Relaxed structures: Fm-3m RbBr(100) on Fd-3m Si(100)

5 cells of RbBr(100) on 8 of Si(100), with [031] along [001]; the film is strained by +0.2% and +0.2% in the plane and +0.2% along its normal. The learned potential PET-MAD placed the film on the substrate, for up to three pairs of terminations. DFT then relaxed up to 6 Å on each side of the interface, with the rest of the substrate held and the rest of the film rigid, and the same atoms of each slab alone.

The interface (30 Br, 16 H, 30 Rb and 136 Si atoms), relaxed in r2SCAN+rVV10:
212
Lattice="7.6806 7.6806 0 -7.6806 7.6806 0 0 0 57.6" pbc="T T F"
H -1.917 5.5 7.043
H 1.923 5.5 7.043
H -5.758 9.34 7.043
H -1.918 9.34 7.043
H 1.923 9.34 7.043
H 5.763 9.34 7.043
H -1.917 13.18 7.043
H 1.923 13.18 7.043
H -1.926 3.691 8.192
H 1.915 3.691 8.192
H -5.766 7.531 8.192
H -1.926 7.531 8.192
H 1.915 7.531 8.192
H 5.755 7.531 8.192
H -1.926 11.371 8.192
H 1.915 11.371 8.192
Si -1.92 2.223 8.416
Si 1.92 2.223 8.416
Si -5.761 6.063 8.416
Si -1.92 6.063 8.416
Si 1.92 6.063 8.416
Si 5.76 6.063 8.416
Si -1.92 9.904 8.416
Si 1.92 9.904 8.416
Si -0.001 1.895 9.707
Si -3.842 5.736 9.707
Si -0.001 5.736 9.707
Si 3.839 5.736 9.707
Si -3.842 9.576 9.707
Si -0.001 9.576 9.707
Si 3.839 9.576 9.707
Si -0.001 13.416 9.707
Si 0 3.818 11.064
Si -3.84 7.658 11.064
Si 0 7.658 11.064
Si 3.84 7.658 11.064
Si -3.84 11.499 11.064
Si 0 11.499 11.064
Si 3.84 11.498 11.064
Si 0 15.339 11.064
Si -1.92 3.842 12.42
Si 1.92 3.842 12.42
Si -5.761 7.683 12.42
Si -1.921 7.683 12.42
Si 1.92 7.683 12.42
Si 5.76 7.683 12.42
Si -1.92 11.523 12.42
Si 1.92 11.523 12.42
Si -1.92 1.92 13.774
Si 1.92 1.92 13.774
Si -5.76 5.76 13.774
Si -1.92 5.76 13.774
Si 1.92 5.76 13.774
Si 5.76 5.76 13.774
Si -1.92 9.601 13.774
Si 1.92 9.601 13.774
Si 0 1.92 15.132
Si -3.84 5.76 15.132
Si 0 5.76 15.132
Si 3.84 5.76 15.132
Si -3.84 9.601 15.132
Si 0 9.601 15.132
Si 3.84 9.601 15.132
Si 0 13.441 15.132
Si 0 0 16.49
Si -3.84 3.84 16.49
Si 0 3.84 16.49
Si 3.84 3.84 16.49
Si -3.84 7.681 16.49
Si 0 7.681 16.49
Si 3.84 7.681 16.49
Si 0 11.521 16.49
Si -1.92 3.84 17.848
Si 1.92 3.84 17.848
Si -5.76 7.681 17.848
Si -1.92 7.681 17.848
Si 1.92 7.681 17.848
Si 5.76 7.681 17.848
Si -1.92 11.521 17.848
Si 1.92 11.521 17.848
Si -1.92 1.92 19.206
Si 1.92 1.92 19.206
Si -5.76 5.76 19.206
Si -1.92 5.76 19.206
Si 1.92 5.76 19.206
Si 5.76 5.76 19.206
Si -1.92 9.601 19.206
Si 1.92 9.601 19.206
Si 0 1.92 20.563
Si -3.84 5.76 20.563
Si 0 5.76 20.563
Si 3.84 5.76 20.563
Si -3.84 9.601 20.563
Si 0 9.601 20.563
Si 3.84 9.601 20.563
Si 0 13.441 20.563
Si 0 0 21.921
Si -3.84 3.84 21.921
Si 0 3.84 21.921
Si 3.84 3.84 21.921
Si -3.84 7.681 21.921
Si 0 7.681 21.921
Si 3.84 7.681 21.921
Si 0 11.521 21.921
Si -1.92 3.84 23.279
Si 1.92 3.84 23.279
Si -5.76 7.681 23.279
Si -1.92 7.681 23.279
Si 1.92 7.681 23.279
Si 5.76 7.681 23.279
Si -1.92 11.521 23.279
Si 1.92 11.521 23.279
Si -1.92 1.92 24.637
Si 1.92 1.92 24.637
Si -5.76 5.76 24.637
Si -1.92 5.76 24.637
Si 1.92 5.76 24.637
Si 5.76 5.76 24.637
Si -1.92 9.601 24.637
Si 1.92 9.601 24.637
Si -3.833 5.752 25.927
Si 3.85 5.762 25.933
Si -3.845 9.59 25.939
Si 3.835 9.598 25.94
Si -0.006 1.912 26.067
Si 0.001 5.758 26.064
Si -0.007 9.611 26.064
Si 0 13.445 26.067
Si -3.89 7.662 27.248
Si -3.841 11.519 27.245
Si 3.834 7.676 27.265
Si 3.797 11.521 27.251
Si -0.003 3.837 27.471
Si -7.666 7.682 27.493
Si -0.001 7.683 27.465
Si 0.014 11.528 27.48
Si 2.006 3.757 28.746
Si -2.026 3.861 28.737
Si -2.026 7.653 28.716
Si -2.002 11.635 28.748
Si 5.675 7.589 28.762
Si -5.657 7.651 28.773
Si 1.989 7.787 28.767
Si 2.019 11.555 28.753
Si 2.875 5.769 29.52
Si -2.943 9.649 29.473
Si 4.724 9.56 29.542
Si -2.864 5.764 29.865
Si -5.235 5.76 30.12
Si -5.174 9.57 30.115
Si 2.47 9.662 30.132
Si 5.129 5.768 30.168
Br -1.813 5.799 32.031
Rb 0.096 2.64 33.064
Rb 1.652 7.599 33.093
Rb -3.376 9.052 33.334
Rb 2.75 11.849 33.278
Br 2.877 4.491 33.411
Br 4.731 9.014 33.393
Br -0.292 10.34 33.424
Rb -1.58 13.52 33.502
Br -6.219 7.314 33.609
Br -0.121 2.837 36.692
Br 1.399 7.4 36.668
Rb 2.95 4.33 36.777
Rb -1.646 5.86 36.825
Br -3.179 8.903 36.772
Rb 4.515 8.926 36.763
Rb -0.112 10.467 36.787
Br 2.99 12.007 36.752
Rb -6.281 7.41 36.867
Br -1.662 13.524 36.873
Rb -0.112 2.784 40.208
Br 2.961 4.321 40.208
Br -1.648 5.857 40.208
Br -6.256 7.393 40.208
Rb 1.425 7.393 40.208
Rb -3.184 8.929 40.208
Br 4.497 8.929 40.208
Br -0.112 10.465 40.208
Rb 2.961 12.001 40.208
Rb -1.648 13.537 40.208
Br -0.112 2.784 43.644
Rb 2.961 4.321 43.644
Rb -1.648 5.857 43.644
Rb -6.256 7.393 43.644
Br 1.425 7.393 43.644
Br -3.184 8.929 43.644
Rb 4.497 8.929 43.644
Rb -0.112 10.465 43.644
Br 2.961 12.001 43.644
Br -1.648 13.537 43.644
Rb -0.1 2.794 47.089
Br 2.956 4.321 47.081
Br -1.653 5.857 47.081
Br -6.261 7.394 47.081
Rb 1.436 7.402 47.089
Rb -3.172 8.938 47.089
Br 4.492 8.93 47.081
Br -0.116 10.466 47.081
Rb 2.972 12.01 47.089
Rb -1.636 13.546 47.089
Br -0.112 2.785 50.508
Rb 2.961 4.322 50.508
Rb -1.647 5.858 50.508
Rb -6.255 7.394 50.508
Br 1.424 7.393 50.508
Br -3.184 8.929 50.508
Rb 4.497 8.93 50.508
Rb -0.111 10.466 50.508
Br 2.96 12.001 50.508
Br -1.648 13.538 50.508

The strained slab of Fm-3m RbBr(100) alone (30 Br and 30 Rb atoms), relaxed in r2SCAN+rVV10:
60
Lattice="7.6806 7.6806 0 -7.6806 7.6806 0 0 0 30.24" pbc="T T F"
Rb -0.107 2.778 6.543
Br 2.959 4.317 6.544
Br -1.645 5.852 6.539
Br -6.253 7.389 6.545
Rb 1.426 7.387 6.542
Rb -3.183 8.92 6.546
Br 4.498 8.927 6.546
Br -0.108 10.459 6.545
Rb 2.965 11.991 6.547
Rb -1.643 13.53 6.549
Rb -1.639 5.842 9.945
Br -0.106 2.775 9.962
Rb 2.969 4.305 9.954
Rb -6.248 7.377 9.956
Br 1.43 7.38 9.961
Br -3.176 8.916 9.963
Rb 4.505 8.913 9.954
Rb -0.102 10.45 9.954
Br 2.97 11.99 9.965
Br -1.641 13.525 9.967
Rb -0.107 2.758 13.401
Br 2.966 4.294 13.401
Br -1.643 5.83 13.401
Br -6.251 7.367 13.401
Rb 1.429 7.367 13.401
Rb -3.179 8.903 13.401
Br 4.502 8.903 13.401
Br -0.107 10.439 13.401
Rb 2.966 11.975 13.401
Rb -1.643 13.511 13.401
Br -0.107 2.758 16.838
Rb 2.966 4.294 16.838
Rb -1.643 5.83 16.838
Rb -6.251 7.367 16.838
Br 1.429 7.367 16.838
Br -3.179 8.903 16.838
Rb 4.502 8.903 16.838
Rb -0.107 10.439 16.838
Br 2.966 11.975 16.838
Br -1.643 13.511 16.838
Rb -0.095 2.767 20.282
Br 2.961 4.295 20.275
Br -1.648 5.831 20.275
Br -6.256 7.367 20.275
Rb 1.441 7.376 20.282
Rb -3.167 8.912 20.282
Br 4.497 8.903 20.275
Br -0.111 10.44 20.275
Rb 2.977 11.984 20.282
Rb -1.631 13.52 20.282
Br -0.107 2.758 23.701
Rb 2.966 4.295 23.701
Rb -1.642 5.831 23.701
Rb -6.25 7.368 23.701
Br 1.429 7.367 23.701
Br -3.179 8.903 23.701
Rb 4.502 8.904 23.701
Rb -0.106 10.44 23.701
Br 2.965 11.975 23.701
Br -1.643 13.511 23.701
